Relaxed structures: amorphous Sb45Si24Te26Se5

A learned potential made each cell by melting and quenching, and DFT then relaxed it at 0 K.

A cell of the glass, with its volume free (Sb44Se5Si24Te26), relaxed in r2SCAN+rVV10:
99
Lattice="14.652 0 0 0 14.652 0 0 0 14.652" pbc="T T T"
Sb 13.86 3.788 0.038
Sb 8.551 3.397 0.092
Sb 12.761 6.419 0.829
Te 1.196 1.302 0.938
Sb 7.257 14.28 0.852
Se 4.249 10.317 1.298
Si 0.716 11.953 1.272
Sb 8.211 11.628 1.525
Si 3.06 12.268 1.467
Te 2.477 6.302 1.571
Se 0.287 9.774 1.676
Sb 6.767 5.055 1.856
Sb 11.102 12.051 1.853
Sb 10.728 4.853 2.081
Sb 9.165 1.272 2.275
Sb 14.55 4.931 2.597
Te 9.191 8.329 2.553
Sb 2.907 8.786 2.95
Sb 14.162 13.498 3.025
Te 12.429 2.707 3.191
Te 5.567 3.093 3.526
Si 10.914 9.98 3.499
Te 3.816 13.391 3.632
Sb 5.592 7.744 3.69
Sb 10.784 14.024 3.999
Si 7.663 1.976 4.344
Sb 13.229 8.962 4.256
Sb 8.299 12.569 4.264
Te 1.964 2.485 4.351
Sb 11.351 6.029 4.634
Sb 1.48 14.454 4.939
Sb 8.655 6.902 4.997
Sb 5.85 10.385 4.968
Si 11.338 3.55 5.343
Sb 4.021 5.961 5.321
Sb 14.116 11.508 5.252
Si 9.844 10.736 5.446
Sb 3.005 10.872 5.365
Si 7.342 0.016 5.638
Si 9.229 2.833 5.976
Te 11.605 12.214 6.532
Te 14.449 5.121 6.686
Si 9.573 8.718 6.684
Te 2.8 8.066 6.816
Te 13.465 0.899 6.897
Te 9.422 0.486 6.978
Sb 2.056 3.491 7.023
Sb 6.272 5.302 6.997
Te 12.088 8.382 7.009
Te 5.42 13.97 7.057
Si 12.756 3.317 7.185
Sb 6.778 11.42 7.491
Te 2.637 11.864 7.988
Te 5.218 2.896 8.078
Sb 9.183 4.434 8.111
Sb 1.248 0.926 8.303
Si 4.331 8.492 8.856
Si 4.725 10.807 8.939
Si 6.261 7.111 8.964
Sb 8.309 8.838 9.045
Sb 7.665 2.35 9.414
Te 0.525 7.807 9.426
Te 14.17 12.879 9.433
Sb 11.688 3.833 9.539
Te 8.912 12.732 9.893
Sb 11.127 1.011 10.083
Sb 11.942 10.4 10.054
Sb 10.61 7.774 10.448
Se 3.446 5.464 10.475
Si 2.81 7.726 10.496
Si 0.468 1.615 10.734
Se 0.047 3.871 10.946
Si 5.686 5.847 10.912
Sb 6.628 14.12 10.914
Si 13.381 0.022 10.966
Si 6.992 3.928 11.326
Te 4.972 11.706 11.279
Se 2.438 0.865 11.699
Sb 13.919 8.991 11.665
Sb 1.25 11.049 11.702
Te 9.163 4.957 12.076
Si 9.232 12.059 12.336
Si 11.507 11.55 12.393
Sb 9.978 1.387 12.737
Sb 3.029 8.938 12.806
Te 7.838 10.007 12.939
Si 12.932 13.391 12.886
Sb 1.512 4.445 13.109
Si 8.254 14.055 13.059
Sb 6.159 2.387 13.244
Te 5.862 6.875 13.251
Sb 9.861 8.036 13.269
Si 0.384 12.618 13.644
Si 1.785 14.51 13.685
Sb 0.96 7.242 13.867
Te 11.913 9.817 14.201
Te 4.086 13.57 14.232
Sb 4.747 4.561 14.484
Te 11.871 0.312 14.562

A cell of the glass, with its volume free (Sb46Se5Si24Te26), relaxed in r2SCAN+rVV10:
101
Lattice="14.7207 0 0 0 14.7207 0 0 0 14.7207" pbc="T T T"
Sb 8.368 10.241 0.261
Sb 7.348 6.148 1.045
Te 1.81 7.456 1.023
Sb 3.489 10.717 1.047
Sb 8.344 14.401 1.173
Si 7.046 2.004 1.414
Si 8.535 3.844 1.44
Te 4.239 4.693 1.525
Si 13.035 9.073 1.723
Si 11.825 3.188 1.769
Sb 4.367 13.35 1.755
Te 13.723 4.884 1.922
Te 12.217 11.434 2.116
Sb 12.629 0.815 2.667
Si 0.434 8.744 2.755
Te 6.082 9.454 2.764
Te 1.589 1.549 2.923
Sb 11.19 7.568 2.861
Sb 9.795 10.159 3.026
Si 2.038 10.39 3.196
Si 5.881 11.889 3.331
Sb 9.992 3.855 3.578
Se 7.821 13.027 3.554
Te 6.034 1.567 3.735
Sb 9.935 0.964 3.753
Sb 3.795 3.344 3.911
Te 0.764 12.393 3.99
Sb 3.021 14.003 4.264
Si 13.908 4.285 4.386
Sb 6.89 4.702 4.566
Sb 14.238 1.778 4.925
Si 0.126 7.81 4.921
Sb 3.603 9.239 4.978
Te 1.266 5.531 5.077
Te 8.146 7.286 5.385
Te 10.806 11.219 5.437
Sb 12.287 7.833 5.557
Te 4.754 11.756 5.699
Sb 11.968 5.05 6.036
Sb 11.049 14.349 6.148
Te 1.25 9.205 6.703
Sb 4.595 5.752 6.757
Sb 7.97 3.294 6.856
Te 3.7 1.912 6.952
Sb 8.55 11.044 7.105
Te 14.519 13.751 7.155
Te 6.898 14.701 7.545
Sb 9.096 5.872 7.705
Se 11.684 1.703 7.752
Si 5.519 3.551 7.824
Si 9.149 13.519 7.787
Te 6.539 7.379 8.083
Se 0.299 3.667 8.265
Te 12.47 11.121 8.295
Si 13.129 5.05 8.375
Sb 2.301 12.533 8.426
Si 3.462 0.174 8.872
Si 13.283 0.414 8.854
Sb 2.569 5.862 9.024
Sb 13.561 7.486 9.2
Sb 10.089 9.798 9.214
Si 5.547 14.107 9.638
Sb 5.097 11.559 9.727
Si 0.015 1.977 9.864
Te 11.259 4.175 9.874
Si 9.805 13.803 10.028
Se 5.566 3.479 10.118
Si 2.294 1.553 10.341
Si 3.272 3.73 10.433
Te 4.625 7.432 10.387
Si 12.102 13.956 10.533
Si 13.199 11.875 10.624
Sb 8.815 1.409 10.755
Te 0.936 12.432 10.928
Sb 11.391 6.903 11.065
Sb 8.7 11.686 11.081
Sb 0.399 6.214 11.31
Te 8.244 7.954 11.831
Te 1.729 8.694 11.76
Sb 6.289 0.641 11.853
Sb 13.647 2.919 12.025
Sb 12.113 9.95 12.137
Si 12.301 0.669 12.399
Sb 4.676 11.496 12.548
Te 2.67 0.451 12.581
Se 2.812 4.307 12.603
Sb 6.799 4.858 13.229
Sb 4.392 6.474 13.157
Sb 9.927 1.055 13.381
Sb 12.987 6.242 13.413
Sb 6.131 9.114 13.392
Sb 10.35 11.774 13.41
Sb 7.008 13.037 13.352
Si 0.809 9.103 14.048
Sb 0.716 1.833 14.051
Si 13.27 8.697 14.122
Sb 10.39 3.728 14.29
Te 13.589 14.365 14.296
Sb 5.169 2.689 14.404
Sb 9.541 7.602 14.382
Te 1.03 11.543 14.581

A cell of the glass, with its volume free (Sb44Se5Si24Te26), relaxed in r2SCAN+rVV10:
99
Lattice="14.5691 0 0 0 14.5691 0 0 0 14.5691" pbc="T T T"
Sb 5.495 0.942 0.264
Te 14.208 9.453 0.404
Sb 8.442 0.68 0.763
Sb 14.393 5.286 0.809
Sb 10.418 3.8 1.149
Te 11.092 6.566 1.267
Sb 2.395 9.452 1.405
Sb 5.094 12.787 1.418
Sb 2.244 12.397 1.461
Te 13.527 2.679 1.607
Sb 1.298 1.022 1.845
Si 7.962 4.065 1.947
Te 8.669 12.691 1.926
Sb 3.603 2.697 2
Sb 8.112 8.116 2.27
Sb 5.476 9.312 2.669
Te 1.451 6.095 3.009
Te 12.11 13.56 3.124
Te 7.519 2.107 3.412
Si 7.611 5.803 3.443
Se 4.432 0.85 3.813
Te 5.149 5.284 3.84
Sb 0.967 9.63 3.911
Sb 11.838 10.007 3.91
Si 1.589 12.162 4.024
Si 0.713 0.959 4.389
Si 4.853 7.658 4.535
Sb 5.437 11.516 4.529
Si 14.24 13.441 4.491
Sb 12.197 7.155 4.616
Sb 9.04 9.487 4.597
Sb 7.718 13.361 4.628
Sb 10.554 0.718 4.912
Sb 10.894 3.82 4.915
Se 14.1 2.818 5.059
Si 2.796 0.827 5.386
Si 8.775 5.324 5.43
Sb 2.75 8.407 5.792
Sb 1.306 5.935 5.946
Si 9.88 7.357 5.873
Sb 2.991 12.934 6.167
Te 6.448 7.9 6.534
Si 13.494 12.92 6.628
Sb 11.957 10.735 6.71
Si 5.703 10.295 6.834
Sb 9.457 12.313 6.791
Te 3.115 2.81 6.886
Te 13.8 7.652 6.894
Si 12.12 0.232 6.99
Sb 8.443 1.929 7.137
Si 13.41 2.192 7.186
Te 6.244 0.102 7.329
Sb 7.103 4.482 7.267
Sb 12.028 4.371 7.536
Si 7.577 11.017 8.034
Se 1.625 10.263 8.326
Sb 1.024 12.894 8.293
Si 3.93 10.198 8.437
Sb 1.017 1.686 8.547
Sb 10.147 7.606 8.485
Te 3.782 6.031 8.643
Si 8.71 5.504 9.112
Sb 10.779 13.946 9.081
Si 8.359 9.306 9.412
Si 10.395 3.852 9.546
Sb 6.978 13.036 9.57
Si 4.356 8.269 9.781
Sb 9.083 1.617 9.907
Te 4.348 12.171 10.013
Sb 3.874 1.362 10.309
Sb 0.764 3.918 10.366
Te 13.123 0.674 10.532
Si 6.592 8.299 10.625
Sb 10.182 10.528 10.774
Sb 3.565 4.278 10.939
Se 7.355 6.089 10.97
Te 13.64 11.324 11.047
Te 0.651 7.461 11.395
Te 11.875 4.573 11.48
Si 3.006 8.393 11.722
Si 14.484 13.58 11.882
Te 6.083 0.992 12.028
Sb 11.315 8.376 12.356
Sb 2.229 0.252 12.488
Si 0.77 2.447 12.549
Se 2.454 10.492 12.532
Si 0.32 9.684 12.57
Te 9.706 14.155 12.881
Sb 9.343 4.027 13.014
Sb 8.834 11.507 13.148
Sb 6.476 9.083 13.241
Te 5.395 11.868 13.343
Sb 12.871 1.838 13.393
Te 4.368 7.202 13.5
Sb 9.183 6.866 13.612
Te 2.12 4.111 14.014
Te 13.652 13.766 14.243
Te 6.543 4.193 14.476
Te 10.956 10.207 14.517

A cell of the glass, with its volume free (Sb46Se5Si24Te26), relaxed in r2SCAN+rVV10:
101
Lattice="14.6964 0 0 0 14.6964 0 0 0 14.6964" pbc="T T T"
Te 2.525 13.977 0.183
Se 3.507 6.303 0.637
Te 14.165 11.756 0.586
Te 10.39 13.295 0.718
Sb 5.17 0.128 0.752
Sb 7.044 5.752 0.846
Sb 1.44 1.994 0.903
Si 11.72 8.744 0.943
Te 13.506 0.909 1.231
Te 8.311 1.896 1.585
Si 9.55 5.76 1.596
Te 14.479 4.525 1.761
Sb 1.051 7.598 1.828
Sb 10.74 3.413 1.903
Te 9.691 9.566 2.269
Sb 3.576 4.645 2.612
Se 13.169 8.215 2.576
Sb 5.663 8.877 2.632
Sb 1.893 10.16 3.166
Sb 6.405 4.447 3.335
Sb 4.543 12.579 3.296
Si 9.514 7.257 3.428
Sb 11.033 14.423 3.394
Sb 4.975 0.84 3.532
Sb 2.155 1.579 3.74
Sb 12.068 11.752 3.805
Sb 1.288 13.501 3.776
Sb 6.964 11.197 3.898
Si 3.629 8.556 4.253
Sb 7.07 7.096 4.364
Si 2.821 6.304 4.546
Te 13.564 1.961 4.765
Te 8.612 14.346 4.771
Te 0.331 6.35 5.102
Te 10.876 6.61 5.445
Sb 0.202 10.129 5.541
Sb 9.2 2.359 5.639
Sb 13.955 12.95 5.683
Sb 3.312 13.126 5.812
Te 10.375 11.113 5.985
Si 11.671 2.013 6.433
Sb 0.468 3.776 6.358
Te 3.94 5.085 6.447
Si 4.207 9.265 6.412
Te 6.468 10.465 6.578
Sb 12 9.032 6.889
Sb 7.407 7.365 7.348
Sb 2.376 10.849 7.342
Te 7.357 4.453 7.584
Sb 5.514 0.55 7.745
Sb 12.627 4.113 7.693
Te 11.559 14.61 7.845
Sb 2.685 1.31 7.856
Sb 4.616 7.288 8.093
Sb 8.986 1.051 8.278
Te 1.098 13.884 8.795
Sb 0.04 8.081 8.892
Se 10.139 9.094 8.934
Te 13.494 11.145 9.028
Sb 5.211 12.741 9.169
Se 0.968 5.54 9.253
Sb 10.362 5.429 9.59
Te 13.44 2.422 9.786
Si 5.643 1.819 10.032
Si 7.153 3.615 9.989
Te 7.954 12.735 10.075
Sb 2.513 8.941 10.2
Te 3.258 2.66 10.324
Si 11.773 9.895 10.349
Sb 9.564 2.801 10.582
Sb 8.286 7.165 10.681
Si 14.221 4.59 10.76
Si 13.15 8.123 10.945
Te 5.753 9.718 11.082
Si 12.357 5.952 11.213
Si 4.333 13.515 11.516
Te 6.232 5.347 11.563
Sb 1.716 13.789 11.659
Sb 12.194 13.776 11.932
Si 5.776 0.584 12.034
Sb 1.392 10.776 12.092
Sb 2.724 6.802 12.179
Sb 10.801 11.248 12.395
Si 7.641 13.8 12.351
Se 0.57 3.857 12.698
Si 5.026 11.573 12.693
Si 14.185 9.031 12.81
Sb 9.809 0.395 13.118
Te 9.002 8.282 13.189
Si 12.146 5.595 13.48
Sb 4.883 8.194 13.478
Sb 4.87 2.401 13.729
Te 11.268 3.293 13.807
Si 0.846 7.505 13.9
Sb 7.586 3.392 13.965
Si 12.591 10.201 14.032
Te 7.133 11.956 14.047
Si 14.38 5.45 14.121
Sb 3.296 10.494 14.297
Si 12.785 13.675 14.486
Si 10.673 6.952 14.611

A cell of the glass, with its volume free (Sb44Se5Si24Te26), relaxed in r2SCAN+rVV10:
99
Lattice="14.647 0 0 0 14.647 0 0 0 14.647" pbc="T T T"
Sb 8.015 12.726 0.051
Sb 11.399 3.982 0.243
Te 0.442 5.294 0.349
Te 0.471 11.57 0.537
Si 11.387 6.655 0.615
Te 3.518 3.353 1.004
Sb 9.203 7.982 1.208
Si 9.284 2.86 1.308
Si 5.326 1.617 1.464
Sb 7.327 4.544 1.538
Te 11.78 13.915 1.689
Sb 13.679 3.281 1.848
Sb 13.231 8.192 1.781
Te 4.676 7.111 1.88
Sb 5.178 10.179 1.86
Sb 3.944 14.135 1.975
Sb 11.038 10.068 2.063
Sb 6.499 12.911 2.505
Sb 9.067 6.043 3.28
Sb 14.166 14.065 3.262
Te 9.239 1.425 3.376
Sb 2.749 10.823 3.43
Sb 6.511 2.305 3.797
Te 7.154 9.966 3.827
Te 12.818 4.965 3.901
Sb 2.128 8.06 4.086
Sb 6.594 7.216 4.209
Te 2.757 1.892 4.346
Sb 13.921 11.421 4.433
Sb 2.275 4.715 4.503
Si 11.378 10.886 4.525
Se 10.117 12.807 4.959
Sb 6.537 0.008 5.636
Sb 13.046 0.697 5.623
Si 13.444 3.314 5.724
Sb 14.388 8.363 5.673
Te 3.966 11.817 5.749
Sb 4.797 5.208 5.891
Si 3.775 7.663 6.096
Sb 9.199 3.61 6.181
Se 10.689 9.701 6.383
Si 0.671 4.428 6.588
Si 2.561 1.308 6.807
Te 11.47 6.456 6.829
Te 7.87 7.523 6.846
Sb 0.73 14.112 6.931
Si 4.563 9.711 6.996
Si 9.889 11.746 6.975
Sb 8.976 0.892 7.088
Si 11.623 3.93 7.062
Sb 0.166 10.636 7.338
Si 0.277 6.574 7.447
Se 7.654 11.751 7.58
Sb 5.032 1.272 7.733
Si 6.766 9.582 7.764
Si 1.937 3.167 8.053
Sb 2.662 6.998 8.355
Sb 7.798 4.601 8.54
Sb 4.117 4.419 8.679
Sb 2.719 9.81 8.908
Te 11.324 12.313 8.991
Sb 12.022 0.391 9.14
Se 12.123 3.661 9.311
Si 11.767 5.965 9.308
Si 0.007 0.089 9.388
Si 13.879 6.996 9.499
Sb 4.192 13.8 9.475
Te 8.151 1.907 9.626
Te 13.508 9.463 9.676
Si 6.944 9.144 10.042
Te 9.472 8.868 10.194
Sb 0.915 2.375 10.284
Sb 9.453 6.067 10.515
Te 5.659 7.098 10.563
Te 6.699 13.262 10.95
Sb 3.51 1.419 11.165
Te 0.951 6.279 11.222
Sb 0.512 12.922 11.216
Si 6.101 10.748 11.535
Sb 3.465 10.749 11.678
Te 11.592 0.742 11.909
Sb 6.32 3.417 12.291
Sb 13.654 4.766 12.646
Si 2.194 14.413 12.65
Te 11.884 7.06 12.753
Si 13.616 14.241 12.868
Sb 3.86 4.6 13.137
Te 11.681 10.889 13.201
Si 6.085 13.928 13.395
Te 8.169 5.266 13.522
Te 7.365 10.119 13.621
Sb 5.372 7.128 13.653
Te 3.076 8.854 13.712
Sb 13.941 9.247 13.749
Sb 3.789 12.875 14.043
Te 0.624 1.099 14.125
Si 6.576 1.497 14.078
Se 8.878 1.328 14.25
Si 12.985 12.677 14.451

A cell of the glass, with its volume free (Sb46Se5Si24Te26), relaxed in r2SCAN+rVV10:
101
Lattice="14.7702 0 0 0 14.7702 0 0 0 14.7702" pbc="T T T"
Sb 12.088 8.86 0.187
Te 11.588 12.789 0.794
Si 14.613 3.126 1.046
Te 4.753 6.589 1.08
Sb 9.81 2.92 1.261
Sb 14.244 13.552 1.328
Si 7.431 4.015 1.429
Si 7.209 6.4 1.446
Se 13.501 5.032 1.721
Sb 6.062 0.626 1.893
Te 14.311 9.27 1.98
Te 8.901 0.157 2.067
Te 3.575 12.414 2.062
Sb 3.945 9.443 2.287
Te 7.436 11.588 2.389
Sb 2.939 1.319 2.797
Si 6.376 2.905 3.202
Te 0.228 2.054 3.28
Sb 3.976 3.928 3.339
Te 10.124 8.136 3.323
Si 7.6 7.674 3.382
Si 6.297 9.648 3.531
Sb 10.164 4.029 3.907
Sb 10.441 10.971 3.9
Sb 5.686 13.311 3.951
Te 14.574 12.902 4.086
Sb 13.307 10.409 4.436
Sb 2.179 9.69 4.625
Sb 11.416 14.391 4.978
Sb 8.53 0.046 5.073
Sb 12.188 2.456 5.178
Sb 7.935 2.832 5.304
Sb 14.519 5.935 5.313
Te 6.698 6.234 5.277
Te 2.954 14.738 5.298
Sb 2.457 6.965 5.438
Si 6.159 9.99 5.889
Sb 3.815 4.087 6.186
Si 9.833 10.499 6.422
Sb 0.98 3.6 6.548
Sb 10.651 6.375 6.516
Sb 3.847 10.899 6.627
Sb 4.81 1.481 6.862
Si 6.98 8.098 6.978
Te 7.661 11.706 7.032
Si 9.289 8.424 7.367
Sb 13.763 9.792 7.566
Te 0.35 13.064 7.633
Sb 13.204 6.879 7.815
Si 11.552 11.242 7.829
Sb 12.311 13.769 7.798
Sb 11.315 2.372 8.012
Te 9.08 0.32 8.085
Sb 1.785 7.543 8.133
Sb 9.395 4.547 8.425
Sb 2.4 4.876 9.016
Si 5.872 7.867 9.052
Si 3.615 0.997 9.162
Te 13.692 3.823 9.15
Sb 3.734 9.395 9.153
Sb 4.394 13.299 9.323
Se 1.337 1.295 9.395
Si 9.5 8.854 9.69
Sb 7.268 1.781 9.765
Te 5.444 5.493 9.764
Te 10.337 11.249 10.074
Si 0.462 12.379 10.097
Te 14.433 10.004 10.373
Si 10.478 5.262 10.673
Si 7.449 8.366 10.736
Te 6.804 13.845 10.776
Te 11.364 7.627 10.893
Si 12.144 3.69 11.11
Te 11.004 1.459 11.198
Te 4.345 2.305 11.229
Sb 2.74 12.359 11.448
Se 1.452 5.688 11.548
Si 1.865 1.818 11.58
Te 13.922 13.953 11.641
Sb 6.804 10.663 11.745
Si 8.921 4.938 12.343
Sb 8.443 2.333 12.454
Si 7.374 6.74 12.467
Si 0.955 3.756 12.59
Te 3.441 8.563 12.647
Sb 4.826 6.024 12.806
Si 13.444 3.711 13.013
Sb 1.606 14.465 13.078
Sb 9.003 11.504 13.343
Te 14.109 7.517 13.447
Sb 12.625 11.244 13.395
Sb 7.451 13.769 13.808
Sb 5.475 9.815 14.147
Sb 4.652 12.588 14.142
Te 6.01 3.209 14.275
Si 12.877 5.542 14.324
Se 13.244 1.898 14.411
Sb 10.255 5.54 14.546
Sb 8.538 7.907 14.51
Se 1.848 3.601 14.76
Sb 0.491 11.2 14.754
